Relaxed surfaces of Cd3ZnSe4 (P-43m)

Miller indices refer to the conventional cell with roughly a = 6.0 Å. A slab's termination, or an adsorbate's site, needn't be the most stable one. Unless it was free, the lattice is the bulk crystal's, which may come from another functional.

A (110) slab (9 Cd, 12 Se and 3 Zn atoms), relaxed in r2SCAN with the first 8 atoms held:
24
Lattice="6.0147 0 0 0 8.5061 0 0 0 25.1181" pbc="T T F"
Se 1.429 4.253 11.443
Cd 3.007 2.127 11.548
Cd 3.007 6.38 11.548
Se 1.429 0 11.654
Zn 0 0 13.675
Se 4.586 2.021 13.675
Cd 0 4.253 13.675
Se 4.586 6.485 13.675
Se 1.43 0 7.068
Se 1.208 4.253 7.239
Cd 2.61 2.166 7.803
Cd 2.61 6.34 7.803
Cd 0.079 0 9.328
Se 4.62 2.222 9.443
Zn 0.034 4.253 9.366
Se 4.62 6.284 9.443
Se 1.488 0 15.651
Cd 3.077 2.123 15.899
Se 1.475 4.253 15.872
Cd 3.077 6.383 15.899
Cd 5.622 0 17.449
Zn 5.62 4.253 17.39
Se 4.513 2.251 18.107
Se 4.513 6.255 18.107

A (100) slab (9 Cd, 12 Se and 3 Zn atoms), relaxed in r2SCAN:
24
Lattice="6.0147 0 0 0 6.0147 0 0 0 32.4242" pbc="T T F"
Cd 3.007 0 8.504
Se 4.828 1.623 8.707
Se 1.187 4.392 8.707
Zn 0 0 10.195
Cd 3.007 3.007 10.151
Se 1.467 1.409 11.629
Se 4.547 4.605 11.629
Cd 0 3.007 13.155
Cd 3.007 0 13.258
Se 4.606 1.448 14.783
Se 1.408 4.567 14.783
Zn 0 0 16.212
Cd 3.007 3.007 16.212
Se 1.448 1.408 17.641
Se 4.567 4.606 17.641
Cd 0 3.007 19.166
Cd 3.007 0 19.269
Se 4.605 1.467 20.795
Se 1.409 4.547 20.795
Zn 0 0 22.229
Cd 3.007 3.007 22.274
Se 1.623 1.187 23.717
Se 4.392 4.828 23.717
Cd 0 3.007 23.92

A (310) slab (18 Cd, 24 Se and 6 Zn atoms), relaxed in r2SCAN with the first 24 atoms held:
48
Lattice="6.0147 0 0 0 19.0203 0 0 0 28.6452" pbc="T T F"
Se 1.429 0.998 11.851
Cd 0 5.706 11.945
Zn 0 15.216 11.945
Se 1.429 10.414 12.039
Se 4.586 17.024 12.849
Cd 3.007 2.853 12.896
Se 4.586 7.702 12.943
Cd 3.007 12.363 12.896
Cd 0 0 13.847
Zn 0 9.51 13.847
Se 1.429 14.312 13.753
Se 1.429 4.708 13.941
Se 4.586 1.996 14.845
Cd 3.007 6.657 14.798
Se 4.586 11.318 14.751
Cd 3.007 16.167 14.798
Zn 0 3.804 15.749
Se 1.429 8.606 15.655
Cd 0 13.314 15.749
Se 1.429 18.022 15.843
Cd 3.007 0.951 16.7
Se 4.586 5.612 16.653
Cd 3.007 10.461 16.7
Se 4.586 15.31 16.747
Se 1.077 2.86 8.102
Cd 2.919 1.276 8.434
Se 4.745 18.82 9.12
Cd 2.463 4.538 9.588
Se 1.264 6.751 9.838
Zn 5.921 1.764 10.037
Se 1.186 16.25 10.007
Cd 3.009 14.637 10.334
Se 4.548 3.674 10.894
Cd 2.957 18 10.988
Se 4.841 13.202 11.076
Cd 2.61 8.28 11.395
Cd 5.591 7.848 17.282
Se 1.643 3.135 17.518
Zn 5.978 17.174 17.655
Se 1.386 12.345 17.785
Cd 6.005 1.522 18.311
Cd 2.907 14.407 18.608
Se 4.372 18.748 18.689
Se 4.338 9.5 18.808
Zn 5.457 11.555 18.989
Se 1.546 16.517 19.491
Cd 5.92 14.826 20.158
Se 4.285 13.033 20.518

A (331) slab (24 Cd, 32 Se and 8 Zn atoms), relaxed in r2SCAN with the first 27 atoms held:
64
Lattice="8.5061 0 0 4.2531 18.5387 0 0 0 24.5038" pbc="T T F"
Se 2.232 3.488 10.087
Se 6.274 3.488 10.087
Se 4.253 12.588 10.155
Zn 4.253 4.879 10.414
Cd 8.506 4.879 10.414
Cd 6.38 14.148 10.414
Cd 10.633 14.148 10.414
Se 8.506 18.49 11.33
Se 2.232 9.342 11.466
Se 6.274 9.342 11.466
Se 4.253 18.442 11.535
Cd 2.127 1.464 11.794
Cd 6.38 1.464 11.794
Zn 4.253 10.733 11.794
Cd 8.506 10.733 11.794
Se 4.253 5.806 12.71
Se 6.274 15.196 12.846
Se 10.738 15.196 12.846
Se 8.506 5.758 12.915
Cd 2.127 7.318 13.174
Cd 6.38 7.318 13.174
Zn 4.253 16.587 13.174
Cd 8.506 16.587 13.174
Se 4.253 11.66 14.089
Se 2.021 2.512 14.226
Se 6.485 2.512 14.226
Se 8.506 11.612 14.295
Se 8.506 0.864 7.133
Se 4.253 0.586 7.241
Se 6.517 10.161 7.221
Se 10.495 10.161 7.221
Cd 4.253 11.047 8.018
Cd 2.172 1.792 8.078
Cd 6.334 1.792 8.078
Zn 8.506 11.057 8.156
Se 8.506 6.668 8.586
Se 6.478 16.012 8.641
Se 10.535 16.012 8.641
Se 4.253 6.571 8.719
Cd 4.253 17.366 8.84
Cd 2.143 8.089 8.888
Cd 6.364 8.089 8.888
Zn 8.506 17.303 8.881
Se 8.506 12.618 10.036
Zn 8.506 3.934 14.58
Cd 4.253 3.95 14.579
Cd 6.37 13.214 14.591
Cd 10.642 13.214 14.591
Cd 2.122 0.263 15.368
Cd 6.384 0.263 15.368
Cd 4.253 9.495 15.369
Zn 8.506 9.537 15.36
Se 4.253 17.361 15.599
Se 2.004 8.294 15.82
Se 6.502 8.294 15.82
Se 8.506 17.416 15.876
Cd 2.08 5.857 16.761
Cd 6.426 5.857 16.761
Zn 8.506 15.159 16.77
Cd 4.253 15.063 16.855
Se 8.506 4.405 16.999
Se 4.253 4.598 17.189
Se 6.524 13.915 17.183
Se 10.488 13.915 17.183
